Relaxed structures: Ni5B3

In Ni5B3, one Ni atom in 20 (15-fold site) was replaced by Fe or Co. All runs used one cell of 32 atoms, in which the atoms and the lattice relaxed.

Ni5B3 (Fmmm), relaxed in PBEsol:
{"group": "Fmmm", "cell": {"a": 7.266, "b": 7.267, "c": 10.162}, "sites": [["B", "8f", 0.25, 0.25, 0.25], ["B", "8g", 0.1232, 0, 0], ["B", "8h", 0, 0.123, 0.5], ["Ni", "8e", 0.25, 0.25, 0], ["Ni", "16m", 0, 0.1724, 0.1473], ["Ni", "16n", 0.1723, 0, 0.3526]]}

Ni5B3 (Fmmm), relaxed in HSE06:
{"group": "Fmmm", "cell": {"a": 7.286, "b": 7.287, "c": 10.11}, "sites": [["B", "8f", 0.25, 0.25, 0.25], ["B", "8g", 0.1231, 0, 0], ["B", "8h", 0, 0.1229, 0.5], ["Ni", "8e", 0.25, 0.25, 0], ["Ni", "16m", 0, 0.1727, 0.1466], ["Ni", "16n", 0.1727, 0, 0.3534]]}

Fe substituting for Ni (15-fold site) in Ni5B3 (Fmmm), 1 in 20, spin-polarized, relaxed in PBEsol:
32
Lattice="2.5763 2.5763 -5.0823 2.5616 2.5616 5.0672 5.1417 -5.1417 0" pbc="T T T"
Ni 7.713 -2.563 -5.067
Ni 5.15 0.001 -5.067
Ni 3.459 0.888 -3.586
Ni 6.833 -0.88 -3.55
B 5.141 0.001 -2.541
B 2.571 2.57 -2.541
Ni 6.019 -1.693 -1.491
Ni 3.447 -0.894 -1.496
Ni 8.589 -0.878 -1.518
Ni 1.676 0.876 -1.496
Ni 6.835 0.876 -1.518
Ni 4.263 1.692 -1.508
B 5.769 -3.198 0.013
B 4.514 -1.943 0.013
B 1.937 -0.634 -0.008
B 7.07 -0.643 0.014
Ni 5.132 0.015 -0.017
B 3.207 0.636 -0.012
B 8.34 0.627 -0.015
B 5.777 1.938 -0.018
Ni 2.586 2.561 -0.017
B 4.509 3.206 -0.018
Fe 6.02 -1.692 1.445
Ni 3.456 -0.874 1.489
Ni 8.591 -0.891 1.485
Ni 1.697 0.885 1.489
Ni 6.822 0.878 1.485
Ni 4.262 1.691 1.498
B 7.686 -2.561 2.503
B 5.152 -0.027 2.503
Ni 6.811 -0.902 3.581
Ni 3.454 0.883 3.574

Fe substituting for Ni (15-fold site) in Ni5B3 (Fmmm), 1 in 20, spin-polarized, relaxed in HSE06 (doubtful):
32
Lattice="2.5803 2.5803 -5.0598 2.5838 2.5838 5.0632 5.1717 -5.1717 0" pbc="T T T"
Ni 3.476 0.89 -3.588
Ni 6.86 -0.898 -3.549
B 5.16 0.014 -2.526
B 2.599 2.575 -2.526
Ni 6.066 -1.691 -1.459
Ni 3.479 -0.886 -1.482
Ni 8.647 -0.907 -1.485
Ni 1.7 0.894 -1.482
Ni 6.85 0.89 -1.485
Ni 4.276 1.69 -1.486
B 5.795 -3.243 -0.044
B 4.515 -1.962 -0.044
B 1.95 -0.635 -0.004
B 7.135 -0.623 -0.009
Ni 5.163 0.008 0.01
B 3.223 0.637 0.006
B 8.393 0.636 -0.006
B 5.798 1.939 0.012
Ni 2.594 2.577 0.01
B 4.525 3.212 0.012
Fe 6.024 -1.733 1.459
Ni 3.463 -0.892 1.482
Ni 8.656 -0.898 1.481
Ni 1.694 0.877 1.482
Ni 6.86 0.899 1.481
Ni 4.275 1.69 1.502
B 5.152 0.031 2.574
B 2.617 2.566 2.574
Ni 6.852 -0.906 3.564
Ni 3.476 0.89 3.594
Ni 7.753 -2.581 5.056
Ni 5.177 -0.004 5.056

Co substituting for Ni (15-fold site) in Ni5B3 (Fmmm), 1 in 20, relaxed in PBEsol:
32
Lattice="2.5738 2.5738 -5.086 2.5601 2.5601 5.072 5.1371 -5.1371 0" pbc="T T T"
Ni 7.709 -2.562 -5.073
Ni 5.144 0.003 -5.073
Ni 6.827 -0.879 -3.568
Ni 3.454 0.886 -3.586
B 5.137 0 -2.545
B 2.568 2.568 -2.545
Ni 6.016 -1.689 -1.502
Ni 3.446 -0.893 -1.5
Ni 8.583 -0.88 -1.512
Ni 1.675 0.878 -1.5
Ni 6.825 0.878 -1.512
Ni 4.256 1.688 -1.508
B 5.769 -3.194 0.015
B 4.512 -1.936 0.015
B 1.934 -0.634 -0.005
B 7.062 -0.644 0.01
Ni 5.129 0.009 -0.017
B 3.202 0.633 -0.01
B 8.333 0.627 -0.013
B 5.771 1.937 -0.017
Ni 2.577 2.56 -0.017
B 4.505 3.202 -0.017
Co 6.027 -1.678 1.461
Ni 3.456 -0.878 1.494
Ni 8.583 -0.889 1.487
Ni 1.691 0.887 1.494
Ni 6.816 0.877 1.487
Ni 4.255 1.687 1.495
B 7.678 -2.559 2.511
B 5.147 -0.027 2.511
Ni 6.81 -0.895 3.586
Ni 3.449 0.88 3.574

Co substituting for Ni (15-fold site) in Ni5B3 (Fmmm), 1 in 20, relaxed in HSE06:
32
Lattice="2.5822 2.5822 -5.0599 2.5636 2.5636 5.041 5.1518 -5.1518 0" pbc="T T T"
Ni 7.73 -2.568 -5.047
Ni 5.16 0.002 -5.047
Ni 6.846 -0.882 -3.554
Ni 3.466 0.89 -3.574
B 5.153 0.001 -2.535
B 2.577 2.577 -2.535
Ni 6.034 -1.694 -1.495
Ni 3.455 -0.897 -1.485
Ni 8.605 -0.886 -1.505
Ni 1.679 0.879 -1.485
Ni 6.841 0.877 -1.505
Ni 4.264 1.688 -1.489
B 5.784 -3.196 0.019
B 4.531 -1.944 0.019
B 7.077 -0.651 0.011
B 1.941 -0.635 -0.009
Ni 5.144 0.007 -0.018
B 3.21 0.634 -0.013
B 8.352 0.624 -0.017
B 5.786 1.943 -0.019
Ni 2.583 2.568 -0.018
B 4.518 3.21 -0.019
Co 6.045 -1.683 1.441
Ni 3.466 -0.881 1.476
Ni 8.607 -0.894 1.471
Ni 1.695 0.89 1.476
Ni 6.834 0.879 1.471
Ni 4.264 1.689 1.482
B 7.684 -2.559 2.485
B 5.168 -0.044 2.485
Ni 6.829 -0.899 3.57
Ni 3.454 0.878 3.559
